Relaxed structures: V4Mo

In V4Mo, every V atom was replaced by Cr or Hf. Each began in the structure of V4Mo, and the atoms and the lattice relaxed within its symmetry.

V4Mo (R-3m), relaxed in PBEsol (our DFT code):
{"group": "R-3m", "cell": {"a": 4.22, "c": 13.017}, "sites": [["Mo", "3a", 0, 0, 0], ["V", "6c", 0, 0, 0.1963], ["V", "6c", 0, 0, 0.4006]]}

V4Mo (R-3m), relaxed in optPBE-vdW (VASP):
{"group": "R-3m", "cell": {"a": 4.272, "c": 13.211}, "sites": [["Mo", "3a", 0, 0, 0], ["V", "6c", 0, 0, 0.1964], ["V", "6c", 0, 0, 0.4008]]}

V4Mo (R-3m), relaxed in HSE06 (our DFT code):
{"group": "R-3m", "cell": {"a": 4.18, "c": 13.339}, "sites": [["Mo", "3a", 0, 0, 0], ["V", "6c", 0, 0, 0.1949], ["V", "6c", 0, 0, 0.4001]]}

Cr4Mo (R-3m), relaxed in PBEsol (our DFT code):
{"group": "R-3m", "cell": {"a": 4.085, "c": 12.504}, "sites": [["Cr", "6c", 0, 0, 0.2002], ["Cr", "6c", 0, 0, 0.4021], ["Mo", "3a", 0, 0, 0]]}

Cr4Mo (R-3m), relaxed in optPBE-vdW (VASP):
{"group": "R-3m", "cell": {"a": 4.136, "c": 12.661}, "sites": [["Cr", "6c", 0, 0, 0.2003], ["Cr", "6c", 0, 0, 0.4023], ["Mo", "3a", 0, 0, 0]]}

Cr4Mo (R-3m), relaxed in HSE06 (our DFT code):
{"group": "R-3m", "cell": {"a": 4.087, "c": 12.503}, "sites": [["Cr", "6c", 0, 0, 0.2011], ["Cr", "6c", 0, 0, 0.4025], ["Mo", "3a", 0, 0, 0]]}

Hf4Mo (R-3m), relaxed in optPBE-vdW (VASP):
{"group": "R-3m", "cell": {"a": 4.913, "c": 14.926}, "sites": [["Hf", "6c", 0, 0, 0.1777], ["Hf", "6c", 0, 0, 0.3957], ["Mo", "3a", 0, 0, 0]]}

Cr4Mo (R-3m), held on the lattice of V4Mo, relaxed in r2SCAN (our DFT code):
{"group": "R-3m", "cell": {"a": 4.255, "c": 13.101}, "sites": [["Cr", "6c", 0, 0, 0.2], ["Cr", "6c", 0, 0, 0.4021], ["Mo", "3a", 0, 0, 0]]}

Cr4Mo (R-3m), held on the lattice of V4Mo, relaxed in PBEsol (our DFT code):
{"group": "R-3m", "cell": {"a": 4.22, "c": 13.017}, "sites": [["Cr", "6c", 0, 0, 0.1997], ["Cr", "6c", 0, 0, 0.4019], ["Mo", "3a", 0, 0, 0]]}

Cr4Mo (R-3m), held on the lattice of V4Mo, relaxed in optPBE-vdW (VASP):
{"group": "R-3m", "cell": {"a": 4.272, "c": 13.212}, "sites": [["Cr", "6c", 0, 0, 0.1997], ["Cr", "6c", 0, 0, 0.4022], ["Mo", "3a", 0, 0, 0]]}

Cr4Mo (R-3m), held on the lattice of V4Mo, relaxed in HSE06 (our DFT code):
{"group": "R-3m", "cell": {"a": 4.18, "c": 13.344}, "sites": [["Cr", "6c", 0, 0, 0.2], ["Cr", "6c", 0, 0, 0.4028], ["Mo", "3a", 0, 0, 0]]}
